Relaxed structures from a DFT study of the reaction Si-N + HBr → Si-Br + H-N of one molecule with one Si-N bond in hydrogenated amorphous silicon nitride (SiN:H) with 20% H (modelled as Si44N62H26)

They can include metastable forms, forms that only their symmetry keeps from distorting, and reference structures, such as a clean host or a free molecule. Many lattices were held, and may come from another functional. Learned potentials proposed many of the starting structures, and made any amorphous part.

A cell of the film with the gas or its products, at a minimum along the reaction's path (1 Br, 27 H, 62 N and 44 Si atoms), relaxed in r2SCAN+rVV10:
134
Lattice="10.9457 0.0126 0.1342 0.0137 10.8447 -0.291 0.1327 -0.2902 11.6509" pbc="T T T"
Si 2.046 7.396 -0.026
N 9.909 9.178 -0.01
Si 4.756 0.746 0.084
N 4.475 4.012 0.249
N 3.528 6.426 0.196
N 9.432 6.435 0.318
N 6.502 6.586 0.34
N 0.833 3.133 0.482
Si 6.113 3.338 0.542
H 8.028 10.819 0.635
H 1.816 3.046 0.769
Si 7.924 5.67 0.772
Si 0.105 1.62 0.862
Si 10.149 7.846 1.102
N 1.183 0.333 1.238
N 5.007 8.705 1.202
N 0.958 7.528 1.304
Si 3.857 5.251 1.407
N 4.64 0.588 1.794
Si 5.893 7.35 1.779
H 3.183 2.619 1.931
H 1.755 4.406 2.127
H 9.256 2.52 2.215
H 9.26 0.881 2.325
N 5.822 3.224 2.324
H 7.512 8.835 2.332
Si 4.41 9.918 2.302
N 9.871 1.709 2.364
H 9.417 7.976 2.354
N 2.613 4.838 2.475
N 7.703 5.346 2.451
N 5.07 5.94 2.481
Si 4.401 2.148 2.568
N 2.761 9.53 2.645
Si 1.478 10.696 2.565
Si 1.544 8.201 2.806
N 6.97 8.151 2.869
H 8.54 5.23 3.017
N 0.367 9.455 3.025
Si 6.218 4.768 3.124
Br 10.402 4.171 3.741
N 1.223 1.287 3.797
N 5.216 10.123 3.84
N 1.777 6.967 4.049
Si 2.525 5.311 4.119
Si 10.481 1.694 4.231
N 3.97 1.84 4.214
Si 6.297 8.855 4.281
N 9.325 0.273 4.46
Si 10.324 9.692 4.479
H 4.747 7.152 4.647
H 10.115 7.376 4.728
H 3.797 5.639 4.772
Si 2.359 2.121 4.903
N 6.299 4.678 4.875
H 1.919 7.462 4.939
N 9.557 8.218 4.853
Si 5.164 0.827 4.957
N 6.72 1.576 4.986
N 2.087 3.848 5.058
N 5.61 7.487 5.084
N 7.371 9.57 5.394
Si 7.929 0.376 5.519
H 8.904 4.136 5.46
Si 6.774 3.197 5.721
H 1.336 3.982 5.739
N 0.321 10.007 5.748
N 10.681 2.019 5.943
Si 6.39 6.185 5.896
H 3.12 9.57 5.939
N 8.395 3.49 6.058
Si 8.429 8.333 6.109
N 2.135 1.224 6.443
N 7.949 6.726 6.513
H 0.168 9.308 6.47
N 4.734 0.781 6.591
Si 0.5 0.726 6.686
H 5.391 8.876 6.831
Si 3.257 0.018 6.928
Si 9.36 2.404 6.93
H 9.968 5.21 7.038
N 8.415 0.908 7.09
H 2.969 6.344 7.239
N 6.033 3.189 7.322
N 5.609 5.936 7.402
N 8.935 9.02 7.584
Si 8.887 5.879 7.798
N 5.216 8.722 7.821
Si 5.225 1.808 7.914
H 1.017 5.285 8.04
H 9.909 3.003 8.132
N 3.117 6.626 8.213
Si 8.986 -0.188 8.321
Si 6.233 4.635 8.313
Si 4.778 7.158 8.345
N 10.6 0.453 8.357
H 8.576 8.502 8.387
H 7.707 2.418 8.506
N 3.347 -0.157 8.639
N 6.054 0.592 8.798
N 7.899 4.859 8.797
H 10.313 7.516 8.783
Si 5.012 10.116 8.779
N 4.077 2.414 9.101
Si 1.96 5.709 9.096
N 9.707 6.748 9.064
H 1.572 9.511 9.182
N 7.989 2.319 9.477
Si 2.942 1.239 9.58
N 1.349 1.903 9.583
N 5.307 4.728 9.734
N 8.32 10.523 9.689
Si 0.26 0.618 9.766
N 1.105 10.034 9.921
N 5.095 7.359 10.018
Si 7.137 0.971 10.052
Si 8.565 3.779 10.06
N 2.374 4.302 10.052
Si 4.013 3.733 10.191
N 10.332 4.174 10.218
Si 0.948 3.353 10.44
Si 10.394 5.939 10.448
N 1.09 6.567 10.351
N 5.275 9.918 10.491
Si 5.288 5.974 10.929
H 10.862 8.943 11.01
N 3.273 0.73 11.19
Si 4.624 8.523 11.185
Si 2.191 10.227 11.25
Si 9.15 10.297 11.201
N 10.221 0.852 11.319
N 2.902 8.668 11.294
N 6.234 1.5 11.444
N 7.749 3.867 11.626

A cell of the film after the reaction (1 Br, 27 H, 62 N and 44 Si atoms), relaxed in r2SCAN+rVV10:
134
Lattice="10.9457 0.0126 0.1342 0.0137 10.8447 -0.291 0.1327 -0.2902 11.6509" pbc="T T T"
Si 2.053 7.397 -0.024
N 9.92 9.181 -0.019
Si 4.764 0.748 0.092
N 3.535 6.429 0.203
N 4.486 4.017 0.255
N 9.437 6.439 0.313
N 6.511 6.594 0.351
N 0.835 3.133 0.487
Si 6.121 3.34 0.548
H 8.035 10.813 0.635
H 1.817 3.051 0.78
Si 7.929 5.673 0.773
Si 0.109 1.619 0.865
Si 10.162 7.848 1.086
N 1.188 0.331 1.24
N 5.017 8.709 1.214
N 0.962 7.527 1.303
Si 3.866 5.253 1.413
N 4.645 0.589 1.802
Si 5.901 7.355 1.792
H 3.19 2.62 1.931
H 1.764 4.412 2.131
H 9.241 2.482 2.216
H 9.283 0.846 2.326
N 5.829 3.223 2.33
H 9.409 7.993 2.323
Si 4.406 9.92 2.31
N 9.875 1.687 2.364
H 7.487 8.864 2.35
N 2.626 4.835 2.48
N 7.714 5.346 2.456
N 5.081 5.942 2.487
Si 4.405 2.15 2.574
N 2.759 9.527 2.647
Si 1.476 10.69 2.566
Si 1.545 8.191 2.814
N 6.98 8.157 2.892
H 8.558 5.099 2.972
N 0.363 9.447 3.022
Si 6.224 4.768 3.129
Br 10.401 4.146 3.735
N 1.224 1.28 3.801
N 5.208 10.126 3.849
N 1.803 6.956 4.042
Si 2.537 5.308 4.125
Si 10.481 1.687 4.233
N 3.971 1.844 4.219
H 9.441 7.512 4.208
Si 6.28 8.859 4.301
N 9.329 0.269 4.468
Si 10.337 9.683 4.49
H 4.718 7.162 4.67
H 3.816 5.609 4.777
Si 2.357 2.12 4.907
N 6.3 4.678 4.879
N 9.647 8.196 4.932
Si 5.163 0.832 4.963
N 6.721 1.576 4.99
H 1.819 7.431 4.952
N 2.08 3.847 5.059
N 5.593 7.486 5.092
N 7.354 9.569 5.414
Si 7.93 0.372 5.523
H 8.905 4.142 5.464
Si 6.775 3.197 5.725
H 1.318 3.981 5.726
N 0.31 10.016 5.757
N 10.683 2.019 5.946
Si 6.379 6.187 5.901
H 3.118 9.57 5.951
N 8.397 3.492 6.059
Si 8.437 8.341 6.124
N 2.135 1.223 6.45
N 7.937 6.735 6.508
H 0.248 9.277 6.451
N 4.735 0.785 6.597
Si 0.499 0.731 6.694
H 5.406 8.88 6.843
Si 3.259 0.02 6.936
Si 9.362 2.407 6.93
H 9.967 5.211 7.023
N 8.417 0.911 7.093
H 2.972 6.356 7.245
N 6.036 3.191 7.326
N 5.606 5.934 7.409
N 8.957 9.029 7.584
Si 8.892 5.88 7.786
N 5.222 8.723 7.83
Si 5.229 1.81 7.92
H 1.026 5.282 8.043
H 9.909 3.008 8.132
N 3.121 6.632 8.221
Si 8.994 -0.181 8.324
Si 6.238 4.636 8.318
N 10.603 0.465 8.365
Si 4.783 7.16 8.354
H 8.626 8.496 8.39
H 7.715 2.415 8.507
N 3.354 -0.153 8.647
N 6.058 0.594 8.804
N 7.906 4.865 8.795
H 10.345 7.496 8.761
Si 5.017 10.117 8.787
N 4.083 2.418 9.107
Si 1.967 5.71 9.1
N 9.718 6.748 9.052
H 1.584 9.517 9.184
N 7.99 2.324 9.48
Si 2.95 1.243 9.588
N 1.358 1.907 9.59
N 5.316 4.731 9.741
N 8.324 10.526 9.69
Si 0.269 0.622 9.771
N 1.115 10.037 9.923
N 5.104 7.36 10.026
Si 7.142 0.974 10.056
Si 8.571 3.783 10.058
N 2.382 4.305 10.061
Si 4.022 3.737 10.197
N 10.339 4.176 10.218
Si 0.955 3.356 10.446
Si 10.399 5.94 10.441
N 1.095 6.569 10.352
N 5.284 9.919 10.5
Si 5.297 5.975 10.937
H 10.875 8.953 11.003
N 3.282 0.732 11.196
Si 4.634 8.524 11.195
Si 9.156 10.299 11.199
N 10.226 0.853 11.32
N 2.912 8.669 11.3
Si 2.2 10.229 11.254
N 6.243 1.501 11.452
N 7.757 3.871 11.627

A cell of the film with the gas or its products, at a minimum along the reaction's path (1 Br, 27 H, 62 N and 44 Si atoms), relaxed in r2SCAN+rVV10:
134
Lattice="10.9457 0.0126 0.1342 0.0137 10.8447 -0.291 0.1327 -0.2902 11.6509" pbc="T T T"
Si 2.027 7.405 -0.072
N 9.881 9.209 -0.011
Si 4.751 0.745 0.066
N 4.461 4.032 0.232
N 3.503 6.436 0.191
N 9.41 6.444 0.281
N 6.485 6.572 0.333
N 0.893 3.192 0.458
Si 6.098 3.341 0.522
H 1.885 2.989 0.644
Si 7.914 5.657 0.75
H 7.985 0.015 0.961
Si 0.057 1.75 0.984
Si 10.111 7.861 1.06
N 1.179 0.414 1.225
N 4.993 8.695 1.185
N 0.927 7.531 1.256
Si 3.821 5.256 1.404
N 4.641 0.583 1.777
Si 5.876 7.341 1.76
H 1.695 4.461 1.916
H 3.175 2.632 1.952
N 5.806 3.213 2.308
H 9.373 7.979 2.307
H 7.455 8.854 2.331
Si 4.402 9.914 2.271
H 9.049 2.071 2.376
N 2.513 4.851 2.403
N 7.708 5.304 2.437
N 5.051 5.933 2.478
Si 1.454 10.7 2.506
N 10.05 1.996 2.565
Si 4.393 2.131 2.566
N 2.741 9.534 2.569
Si 1.513 8.286 2.685
N 6.956 8.131 2.862
H 8.562 5.106 2.957
N 0.318 9.463 2.964
Si 6.204 4.748 3.106
N 1.231 1.168 3.837
N 5.174 10.078 3.829
Br 10.692 5.141 3.927
Si 2.239 5.109 4.071
N 1.801 7.204 4.11
Si 10.452 1.466 4.168
N 3.959 1.786 4.205
H 9.399 7.448 4.229
Si 6.249 8.809 4.278
N 9.268 0.157 4.439
H 4.835 6.983 4.444
Si 10.305 9.626 4.461
H 3.501 5.588 4.684
H 0.926 7.276 4.657
H 2.524 7.661 4.681
Si 2.35 1.998 4.909
N 6.253 4.656 4.856
N 9.643 8.141 4.936
Si 5.141 0.779 4.953
N 6.692 1.525 4.969
N 5.548 7.422 5.038
N 2.021 3.675 5.072
H 8.909 4.152 5.358
N 7.311 9.515 5.405
Si 7.895 0.32 5.503
H 1.153 3.728 5.61
Si 6.757 3.166 5.672
N 0.262 9.982 5.74
N 10.65 1.971 5.841
N 8.404 3.442 5.884
Si 6.351 6.157 5.883
H 3.106 9.515 5.97
Si 8.414 8.319 6.123
H 0.201 9.252 6.444
N 2.108 1.157 6.468
N 7.907 6.716 6.495
N 4.71 0.743 6.589
Si 0.461 0.701 6.675
Si 9.338 2.388 6.825
H 5.454 8.894 6.843
Si 3.24 -0.031 6.952
H 9.932 5.188 6.997
N 8.402 0.892 7.056
H 2.954 6.374 7.193
N 6.049 3.164 7.291
N 5.582 5.913 7.391
N 8.919 9.031 7.579
Si 8.872 5.869 7.766
N 5.229 8.714 7.817
Si 5.225 1.788 7.895
H 9.873 3.016 8.021
H 1 5.299 7.993
N 3.098 6.65 8.169
Si 8.978 -0.175 8.324
Si 6.227 4.616 8.291
Si 4.763 7.151 8.326
N 10.583 0.479 8.366
H 8.596 8.501 8.391
H 7.727 2.402 8.474
N 3.342 -0.184 8.658
H 10.309 7.503 8.738
N 6.058 0.579 8.787
N 7.893 4.845 8.761
Si 5.014 10.105 8.78
Si 1.948 5.719 9.045
N 9.694 6.745 9.024
N 4.07 2.404 9.072
H 1.497 9.558 9.183
N 7.991 2.316 9.449
Si 2.928 1.237 9.565
N 1.342 1.919 9.575
N 5.309 4.714 9.716
N 8.34 10.546 9.708
Si 0.212 0.675 9.807
N 1.054 10.079 9.937
Si 7.14 0.975 10.043
Si 8.562 3.773 10.035
N 2.379 4.321 9.997
N 5.06 7.343 10.006
Si 4.005 3.73 10.158
N 10.327 4.178 10.189
N 1.075 6.572 10.309
Si 0.956 3.375 10.424
Si 10.379 5.94 10.412
N 5.274 9.908 10.489
Si 5.266 5.955 10.919
H 10.82 8.972 10.991
N 3.274 0.744 11.176
Si 4.596 8.518 11.168
Si 2.161 10.269 11.246
N 2.873 8.691 11.275
Si 9.142 10.365 11.259
N 10.196 0.935 11.399
N 6.219 1.508 11.421
N 7.734 3.867 11.593

A cell of the film after the reaction (1 Br, 27 H, 62 N and 44 Si atoms), relaxed in r2SCAN+rVV10:
134
Lattice="10.9457 0.0126 0.1342 0.0137 10.8447 -0.291 0.1327 -0.2902 11.6509" pbc="T T T"
N 9.866 9.222 -0.056
Si 1.996 7.407 -0.035
Si 4.791 0.719 0.055
N 4.502 4.119 0.225
N 3.429 6.412 0.285
N 9.403 6.454 0.281
N 0.877 3.246 0.439
N 6.466 6.545 0.373
Si 6.121 3.345 0.513
H 1.861 2.991 0.613
Si 7.916 5.659 0.76
H 7.976 0.028 0.928
Si 0.014 1.807 0.936
Si 10.091 7.897 1.042
N 1.153 0.503 1.145
N 4.948 8.662 1.211
N 0.887 7.577 1.272
Si 3.807 5.246 1.489
N 4.744 0.557 1.757
H 3.246 2.56 1.849
Si 5.85 7.328 1.786
H 1.77 4.321 2.06
N 5.826 3.201 2.299
H 9.316 8.03 2.262
H 7.44 8.832 2.347
Si 4.381 9.923 2.261
H 9.011 2.031 2.357
Si 4.436 2.085 2.539
N 10.018 2.053 2.539
N 7.745 5.277 2.455
N 5.057 5.917 2.531
N 2.698 9.683 2.471
N 2.59 4.698 2.56
Si 1.395 -0.032 2.712
Si 1.478 8.435 2.653
N 0.238 9.604 2.832
H 8.588 4.903 2.892
N 6.942 8.109 2.877
Si 6.223 4.731 3.116
N 1.209 1.263 3.774
N 5.134 10.033 3.834
Si 10.426 1.506 4.149
N 3.95 1.681 4.144
H 9.228 7.523 4.082
N 1.908 7.61 4.066
Si 2.235 4.865 4.223
Br 10.9 5.197 4.201
Si 6.224 8.79 4.286
N 9.22 0.209 4.398
Si 10.242 9.652 4.35
H 4.748 7.021 4.525
H 1.13 7.268 4.626
H 2.523 8.177 4.649
N 9.572 8.157 4.802
Si 5.13 0.734 4.945
Si 2.374 1.855 4.912
N 6.243 4.638 4.867
N 6.663 1.511 4.966
H 3.044 5.825 4.973
N 5.527 7.415 5.063
N 2.273 3.509 5.249
H 8.866 4.209 5.444
N 7.288 9.519 5.398
Si 7.875 0.323 5.492
Si 6.747 3.144 5.668
N 0.158 9.96 5.659
N 10.667 1.942 5.839
N 8.41 3.39 5.831
Si 6.338 6.149 5.888
H 3.165 9.396 6.047
H 1.832 3.706 6.147
Si 8.42 8.319 6.071
H 0.317 9.154 6.254
N 2.1 0.998 6.435
N 7.906 6.716 6.472
Si 0.435 0.635 6.639
N 4.694 0.715 6.582
Si 9.351 2.37 6.807
H 5.547 8.838 6.9
Si 3.263 -0.12 6.975
N 8.399 0.884 7.044
H 9.915 5.185 7.006
H 2.887 6.538 7.19
N 6.045 3.142 7.286
N 5.58 5.898 7.398
N 8.928 9.008 7.541
Si 8.863 5.884 7.766
Si 5.216 1.765 7.883
N 5.273 8.678 7.866
H 9.869 3.022 7.998
H 0.998 5.34 7.986
Si 8.998 10.646 8.003
N 3.091 6.691 8.181
N 10.591 0.452 8.342
Si 6.228 4.597 8.284
H 8.531 8.497 8.333
Si 4.769 7.122 8.366
N 3.375 10.623 8.387
H 7.738 2.409 8.451
N 7.891 4.841 8.744
N 6.052 0.566 8.785
H 10.254 7.549 8.761
Si 5.036 10.077 8.803
Si 1.947 5.749 9.047
N 9.68 6.753 9.029
N 4.056 2.386 9.052
H 1.477 9.547 9.171
N 7.998 2.323 9.428
Si 2.934 1.211 9.566
N 1.35 1.916 9.574
N 5.317 4.681 9.705
N 8.336 10.539 9.67
Si 0.208 0.68 9.785
N 1.059 10.091 9.922
Si 7.151 0.983 10.014
Si 8.567 3.779 10.02
N 2.387 4.328 9.961
Si 4.002 3.717 10.131
N 5.01 7.263 10.063
N 10.326 4.189 10.168
N 1.066 6.569 10.324
Si 0.958 3.393 10.396
Si 10.371 5.949 10.414
N 5.297 9.861 10.504
Si 5.222 5.861 10.986
H 10.811 8.98 10.955
N 3.311 0.729 11.172
Si 4.579 8.484 11.187
Si 2.163 10.276 11.231
Si 9.131 10.377 11.224
N 2.856 8.686 11.272
N 10.163 0.968 11.354
N 6.224 1.521 11.39
N 7.752 3.87 11.586

A cell of the film with the gas or its products, at a minimum along the reaction's path (1 Br, 27 H, 62 N and 44 Si atoms), relaxed in r2SCAN+rVV10:
134
Lattice="10.9457 0.0126 0.1342 0.0137 10.8447 -0.291 0.1327 -0.2902 11.6509" pbc="T T T"
Si 1.992 7.406 -0.087
N 9.836 9.218 -0.017
Si 4.743 0.743 0.063
N 4.412 4.008 0.232
N 3.464 6.419 0.186
N 9.383 6.448 0.291
N 6.441 6.549 0.335
N 0.853 3.216 0.439
Si 6.063 3.336 0.516
H 1.842 2.992 0.623
Si 7.893 5.656 0.764
H 7.939 0.027 0.95
Si 10.946 1.794 1.1
Si 10.085 7.879 1.063
N 1.121 0.458 1.189
N 0.895 7.571 1.228
N 4.947 8.68 1.187
Si 3.778 5.237 1.404
N 4.676 0.596 1.771
Si 5.819 7.318 1.759
H 3.157 2.617 1.976
H 1.696 4.357 2.039
N 5.792 3.213 2.305
H 9.361 7.979 2.322
H 7.471 8.765 2.332
Si 4.383 9.931 2.254
H 9.023 2.175 2.396
N 2.501 4.839 2.452
N 7.711 5.277 2.452
N 5.004 5.909 2.489
N 2.713 9.656 2.487
Si 1.412 10.758 2.464
N 10.021 2.041 2.573
Si 4.386 2.122 2.574
Si 1.538 8.353 2.631
N 6.915 8.08 2.853
N 0.307 9.505 2.934
Si 6.184 4.74 3.108
H 8.395 5.647 3.105
N 1.199 1.222 3.806
N 2.076 7.293 3.827
N 5.147 10.044 3.82
Si 2.166 5.568 3.964
Si 10.416 1.472 4.17
N 3.946 1.726 4.207
Br 10.845 5.118 4.197
Si 6.228 8.781 4.261
N 9.24 0.154 4.425
Si 10.26 9.599 4.41
H 4.76 7.011 4.492
H 2.546 7.79 4.584
H 9.994 7.278 4.681
N 9.474 8.148 4.798
Si 2.345 1.84 4.934
N 6.225 4.637 4.863
Si 5.128 0.729 4.958
N 6.664 1.502 4.972
H 3.195 5.624 5.026
N 5.524 7.411 5.048
N 2.201 3.539 5.299
N 7.282 9.508 5.386
Si 7.874 0.304 5.497
H 8.851 4.193 5.455
Si 6.736 3.138 5.668
N 0.195 9.915 5.715
H 3.049 3.799 5.811
N 10.661 1.926 5.859
N 8.395 3.382 5.856
H 1.413 3.696 5.931
Si 6.318 6.141 5.886
H 3.15 9.381 6.027
Si 8.373 8.296 6.082
H 0.154 9.162 6.394
N 2.088 0.985 6.46
N 7.881 6.691 6.493
N 4.685 0.693 6.593
Si 0.428 0.609 6.672
Si 9.336 2.353 6.825
H 5.524 8.887 6.867
Si 3.249 -0.146 6.977
H 9.882 5.165 7.035
N 8.384 0.87 7.051
H 2.831 6.576 7.185
N 6.003 3.146 7.279
N 5.542 5.895 7.389
N 8.855 8.996 7.566
Si 8.827 5.869 7.789
N 5.242 8.703 7.825
Si 5.193 1.758 7.889
H 9.856 3.003 8.017
H 0.977 5.325 7.96
Si 8.96 10.631 8.024
N 3.06 6.695 8.176
Si 6.185 4.597 8.29
Si 4.738 7.148 8.324
N 10.557 0.427 8.363
H 8.454 8.495 8.361
N 3.35 10.617 8.393
H 7.718 2.403 8.467
N 6.04 0.568 8.786
N 7.845 4.833 8.763
H 10.197 7.552 8.779
Si 5.015 10.086 8.799
Si 1.917 5.733 9.029
N 9.64 6.744 9.044
N 4.03 2.382 9.055
H 1.448 9.537 9.194
N 7.973 2.315 9.444
Si 2.9 1.207 9.565
N 1.311 1.905 9.567
N 5.267 4.696 9.715
N 8.309 10.533 9.696
Si 0.174 0.666 9.805
N 1.025 10.079 9.944
Si 7.124 0.975 10.032
Si 8.526 3.773 10.042
N 2.346 4.316 9.957
N 5.028 7.329 10.006
Si 3.964 3.711 10.149
N 10.29 4.181 10.18
N 1.04 6.564 10.298
Si 0.922 3.376 10.4
Si 10.345 5.942 10.421
N 5.27 9.895 10.504
Si 5.227 5.941 10.918
H 10.783 8.986 10.996
N 3.26 0.735 11.18
Si 4.567 8.51 11.169
Si 2.132 10.271 11.248
N 2.845 8.689 11.253
Si 9.1 10.37 11.254
N 10.142 0.953 11.382
N 6.197 1.515 11.399
N 7.701 3.866 11.605

A cell of the film after the reaction (1 Br, 27 H, 62 N and 44 Si atoms), relaxed in r2SCAN+rVV10:
134
Lattice="10.9457 0.0126 0.1342 0.0137 10.8447 -0.291 0.1327 -0.2902 11.6509" pbc="T T T"
Si 1.993 7.405 -0.083
N 9.84 9.215 -0.017
Si 4.742 0.744 0.064
N 4.415 4.007 0.233
N 3.467 6.419 0.187
N 9.384 6.447 0.292
N 6.444 6.551 0.337
N 0.857 3.211 0.441
Si 6.065 3.336 0.517
H 1.846 2.985 0.622
Si 7.894 5.656 0.766
H 7.943 0.025 0.95
Si 10.95 1.789 1.099
Si 10.088 7.877 1.066
N 1.123 0.451 1.191
N 0.897 7.567 1.232
N 4.95 8.682 1.187
Si 3.781 5.237 1.404
N 4.671 0.595 1.772
Si 5.822 7.319 1.76
H 3.156 2.616 1.973
H 1.699 4.355 2.029
N 5.792 3.213 2.305
H 9.361 7.979 2.323
H 7.475 8.764 2.338
Si 4.382 9.93 2.256
H 9.021 2.159 2.389
N 2.503 4.831 2.449
N 7.71 5.277 2.453
N 5.005 5.909 2.488
N 2.714 9.645 2.496
Si 1.413 10.748 2.465
N 10.019 2.031 2.569
Si 4.385 2.124 2.572
Si 1.538 8.341 2.641
N 6.915 8.081 2.857
N 0.307 9.499 2.938
Si 6.184 4.741 3.109
H 8.399 5.639 3.106
N 1.198 1.218 3.803
N 2.065 7.275 3.839
N 5.148 10.049 3.821
Si 2.168 5.545 3.968
Si 10.415 1.468 4.167
N 3.945 1.736 4.208
Br 10.829 5.116 4.166
Si 6.227 8.784 4.263
N 9.241 0.151 4.427
Si 10.264 9.598 4.414
H 4.758 7.013 4.495
H 2.542 7.769 4.593
H 9.992 7.276 4.685
N 9.478 8.149 4.806
Si 2.342 1.846 4.925
N 6.226 4.64 4.863
Si 5.128 0.735 4.957
N 6.665 1.506 4.971
H 3.225 5.613 5.005
N 5.521 7.414 5.051
N 2.169 3.554 5.279
H 8.858 4.187 5.441
N 7.281 9.509 5.39
Si 7.874 0.305 5.498
Si 6.737 3.142 5.669
N 0.205 9.92 5.716
H 2.988 3.813 5.837
N 10.657 1.929 5.854
N 8.395 3.389 5.862
H 1.353 3.683 5.882
Si 6.318 6.144 5.887
H 3.144 9.396 6.02
Si 8.373 8.297 6.086
H 0.151 9.173 6.401
N 2.089 1.004 6.458
N 7.881 6.693 6.496
N 4.686 0.701 6.592
Si 0.43 0.617 6.671
Si 9.335 2.355 6.825
H 5.517 8.887 6.865
Si 3.247 -0.134 6.974
H 9.886 5.17 7.032
N 8.385 0.872 7.052
H 2.828 6.582 7.189
N 6.006 3.148 7.281
N 5.543 5.897 7.391
N 8.859 8.998 7.567
Si 8.829 5.869 7.788
N 5.237 8.705 7.824
Si 5.195 1.762 7.891
H 9.859 3.002 8.017
H 0.979 5.324 7.963
Si 8.961 10.634 8.024
N 3.061 6.696 8.18
Si 6.188 4.599 8.292
Si 4.739 7.149 8.326
N 10.559 0.432 8.361
H 8.466 8.495 8.365
N 3.349 10.623 8.389
H 7.717 2.404 8.469
N 6.041 0.57 8.787
N 7.849 4.834 8.765
H 10.207 7.547 8.777
Si 5.013 10.088 8.797
Si 1.918 5.732 9.033
N 9.643 6.744 9.044
N 4.033 2.386 9.057
H 1.452 9.539 9.19
N 7.974 2.315 9.445
Si 2.901 1.211 9.564
N 1.313 1.907 9.566
N 5.27 4.697 9.716
N 8.31 10.534 9.696
Si 0.177 0.666 9.803
N 1.027 10.078 9.94
Si 7.125 0.975 10.034
Si 8.528 3.773 10.044
N 2.348 4.317 9.961
N 5.032 7.331 10.007
Si 3.966 3.713 10.151
N 10.292 4.181 10.182
N 1.042 6.564 10.301
Si 0.924 3.376 10.403
Si 10.346 5.941 10.422
N 5.267 9.897 10.502
Si 5.23 5.943 10.919
H 10.785 8.981 10.995
N 3.259 0.736 11.179
Si 4.568 8.51 11.17
Si 2.133 10.269 11.246
N 2.847 8.688 11.255
Si 9.104 10.368 11.253
N 10.146 0.95 11.382
N 6.198 1.513 11.402
N 7.703 3.866 11.606

A cell of the film after the reaction (1 Br, 27 H, 62 N and 44 Si atoms), relaxed in r2SCAN+rVV10:
134
Lattice="11.0568 -0.1076 -0.2274 -0.1073 10.9765 0.3192 -0.229 0.3193 11.3428" pbc="T T T"
N 1.754 1.337 0.397
Si 3.03 9.093 0.379
H 2.88 6.745 0.511
N 5.612 1.431 0.824
N 3.53 7.479 0.821
N 4.383 10.026 0.811
Si 2.011 2.916 0.935
N 8.658 0.861 1.089
Si 4.806 2.906 1.052
N 8.833 3.968 1.121
N 6.099 4.057 1.076
Si 0.747 10.955 1.285
N 0.695 3.764 1.525
H 1.022 4.736 1.463
N 1.821 9.607 1.532
Si 7.016 0.886 1.646
H 10.128 8.774 1.817
N 3.372 3.198 1.963
Si 10.263 3.909 2.028
Si 7.441 3.668 2.144
N 10.751 8.032 2.123
N 10.992 0.154 2.209
H 6.605 6.382 2.333
H 5.056 5.212 2.39
N 6.606 10.261 2.377
Si 3.834 7.142 2.539
Si 4.94 9.94 2.482
Si 9.565 1.023 2.58
H 7.338 9.608 2.628
Si 1.287 8.609 2.814
N 7.08 2.074 2.901
N 10.606 5.345 2.863
N 4.248 5.533 2.935
N 2.254 7.243 3.117
N 4.482 0.173 3.246
N 9.926 2.654 3.163
Si 10.156 6.936 3.244
N 4.885 8.362 3.244
N 1.995 1.407 3.409
H 1.446 2.264 3.369
Si 3.403 4.133 3.457
N 7.847 4.538 3.583
Si 7.252 6.133 3.635
N 8.56 7.272 3.704
Si 0.945 0.137 3.836
N 8.8 0.318 3.991
Si 3.529 1.327 4.081
H 2.203 7.02 4.106
N 1.284 9.467 4.324
H 5.034 10.937 4.339
Si 9.119 3.562 4.417
N 1.932 4.458 4.39
Si 7.423 1.354 4.48
N 4.24 2.948 4.468
Si 0.434 5.308 4.565
N 6.134 6.543 4.949
N 0.251 6.996 4.93
Si 5.643 8.188 4.863
H 1.969 3.777 5.154
N 10.31 4.41 5.342
Si 8.555 7.913 5.313
N 8.196 2.552 5.42
N 7.153 8.93 5.428
N 0.328 0.413 5.454
N 9.924 8.921 5.542
N 3.212 0.549 5.587
N 6.204 0.52 5.554
Si 9.666 10.628 5.603
Si 0.532 8.554 5.669
H 3.62 8.883 5.817
Si 4.752 3.623 6.03
N 4.601 8.763 6.084
H 3.798 4.727 6.186
N 8.417 6.455 6.286
Si 4.649 0.765 6.523
N 6.305 4.302 6.456
Si 6.732 6.004 6.52
Si 7.066 10.193 6.596
Si 9.655 5.317 6.667
Si 1.645 10.96 6.738
Si 7.587 3.226 6.866
N 8.656 10.79 6.972
N 1.46 9.158 7.119
N 4.6 2.336 7.189
N 8.752 4.222 7.616
H 0.766 5.579 7.753
N -0.12 6.078 7.792
Si 4.766 9.1 7.793
N 1.731 0.798 7.923
H 10.098 1.672 7.919
N 7.401 1.874 7.877
H 3.871 5.461 7.903
Si 8.841 0.886 7.967
N 6.188 6.734 8.044
N 6.453 9.637 8.09
N 4.081 10.637 8.095
H 0.843 1.088 8.323
H 9.318 3.715 8.291
H 9.111 8.314 8.535
H 3.096 3.681 8.633
N 3.683 7.968 8.567
Si 4.551 6.491 8.684
Si 4.197 2.77 8.823
Si 1.996 8.542 8.772
N 8.986 7.408 8.99
Si 10.455 6.533 9.122
Si 2.879 11.149 9.209
Si 7.349 7.073 9.418
Si 6.841 2.203 9.456
N 5.63 3.426 9.573
N 0.795 7.634 9.673
Si 7.009 10.145 9.706
N 3.687 1.399 9.844
N 8.581 11.064 9.825
N 6.274 0.563 10.018
N 2.349 9.758 10.064
N 10.063 5.25 10.233
N 8.21 2.835 10.263
N 7.364 5.577 10.324
N 4.717 6.004 10.308
N 6.845 8.533 10.349
Br 1.977 4.665 10.501
H 0.717 8.091 10.584
H -0.16 4.825 10.696
Si 5.866 4.823 10.68
Si 8.976 1.358 10.8
H 10.388 1.735 10.767
Si 8.616 4.497 10.754
Si 4.852 0.702 10.945
H 2.13 1.481 10.924
H 4.395 6.672 11.018
H 3.95 3.428 11.108
H 6.879 8.388 11.359
H 10.629 10.651 11.39
